Relaxed surfaces of K3LaP2O8 (P21/m)

Miller indices refer to the conventional cell with roughly a = 7.6 Å, b = 5.7 Å, c = 9.7 Å, beta = 91.2°. A slab's termination, or an adsorbate's site, needn't be the most stable one. Unless it was free, the lattice is the bulk crystal's, which may come from another functional.

A (10-1) slab (12 K, 4 La, 32 O and 8 P atoms), relaxed in r2SCAN+rVV10:
56
Lattice="5.6164 0 0 0 12.073 0 0 0 26.5248" pbc="T T F"
K 4.212 0.739 7.895
O 0.119 6 7.933
O 2.689 6 7.933
O 1.404 0.754 8.047
P 1.404 6.328 8.697
K 4.212 8.181 8.702
O 0.124 2.681 9.082
O 2.684 2.681 9.082
La 4.212 4.535 9.112
O 1.404 7.836 9.111
P 1.404 1.786 9.18
K 1.404 10.598 9.414
O 4.212 10.95 9.931
O 1.404 5.533 10.045
O 1.404 1.104 10.561
O 4.212 6.53 10.736
K 4.212 1.5 11.289
P 4.212 10.241 11.296
O 2.95 9.349 11.407
O 5.475 9.349 11.407
O 4.212 4.185 11.585
La 1.404 7.512 11.604
K 1.404 3.631 11.865
P 4.212 5.671 12.023
O 4.212 11.233 12.48
K 1.404 11.377 12.592
O 2.95 5.978 12.847
O 5.475 5.978 12.847
O 0.141 1.609 13.678
O 2.667 1.609 13.678
K 4.212 8.284 13.933
O 1.404 8.427 14.044
P 1.404 1.917 14.502
K 4.212 3.957 14.66
La 4.212 0.075 14.921
O 1.404 3.403 14.939
O 0.142 10.312 15.118
O 2.667 10.312 15.118
K 1.404 6.088 15.235
P 1.404 9.42 15.228
O 1.404 1.057 15.789
O 4.212 6.483 15.964
O 4.212 2.054 16.48
O 1.404 8.71 16.594
K 4.212 9.063 17.111
P 4.212 5.801 17.345
La 1.404 3.052 17.412
O 2.932 4.906 17.443
O 5.493 4.906 17.443
O 4.212 11.825 17.414
P 4.212 1.259 17.827
K 1.404 11.479 17.823
O 4.212 6.833 18.477
O 2.927 1.588 18.592
O 5.498 1.588 18.592
K 1.404 6.849 18.63

A (10-1) slab (18 K, 6 La, 48 O and 12 P atoms), relaxed in r2SCAN+rVV10 with the first 36 atoms held:
84
Lattice="5.6164 0 0 0 12.073 0 0 0 32.4336" pbc="T T F"
O 4.212 11.177 12.593
K 1.404 11.348 12.588
O 2.949 6.007 12.796
O 5.475 6.007 12.796
O 0.141 1.581 13.729
O 2.667 1.581 13.729
K 4.212 8.313 13.936
O 1.404 8.483 13.932
P 1.404 1.9 14.554
K 4.212 3.91 14.643
La 4.212 0.029 14.947
O 1.404 3.393 14.959
O 0.147 10.298 15.14
O 2.661 10.298 15.14
K 1.404 6.099 15.159
P 1.404 9.39 15.187
O 1.404 1.058 15.853
O 4.212 6.595 15.958
O 1.404 8.58 16.476
O 4.212 2.044 16.581
P 4.212 5.785 17.247
O 2.956 4.876 17.294
O 5.469 4.876 17.294
K 4.212 9.075 17.275
La 1.404 3.073 17.486
O 4.212 11.782 17.474
K 1.404 11.265 17.79
P 4.212 1.202 17.88
O 4.212 6.691 18.502
K 1.404 6.862 18.497
O 2.949 1.521 18.705
O 5.475 1.521 18.705
O 0.141 9.168 19.638
O 2.667 9.168 19.638
K 4.212 3.827 19.845
O 1.404 3.997 19.841
K 4.212 0.754 7.915
O 0.118 6.008 7.9
O 2.69 6.008 7.9
O 1.404 0.759 8.065
P 1.404 6.337 8.664
K 4.212 8.192 8.682
O 0.124 2.69 9.086
O 2.685 2.69 9.086
La 4.212 4.542 9.085
O 1.404 7.847 9.073
P 1.404 1.798 9.192
K 1.404 10.62 9.421
O 1.404 5.543 10.012
O 4.212 11.068 10.02
O 1.404 1.125 10.579
O 4.212 6.535 10.685
K 4.212 1.498 11.333
P 4.212 10.268 11.332
O 2.952 9.373 11.378
O 5.473 9.373 11.378
O 4.212 4.196 11.565
La 1.404 7.533 11.564
K 1.404 3.645 11.869
P 4.212 5.688 11.98
P 1.404 9.486 20.453
K 4.212 11.529 20.564
La 4.212 7.642 20.87
O 1.404 10.978 20.869
K 1.404 1.604 21.101
P 1.404 4.906 21.101
O 0.143 5.802 21.056
O 2.665 5.802 21.056
O 1.404 8.64 21.748
O 4.212 1.977 21.855
O 1.404 4.107 22.414
O 4.212 9.632 22.422
K 4.212 4.554 23.013
P 4.212 1.304 23.242
O 2.932 0.412 23.348
O 5.493 0.412 23.348
La 1.404 10.633 23.349
O 4.212 7.328 23.361
K 1.404 6.983 23.751
P 4.212 8.838 23.77
O 4.212 2.342 24.369
K 1.404 2.347 24.519
O 2.926 9.166 24.534
O 5.498 9.166 24.534
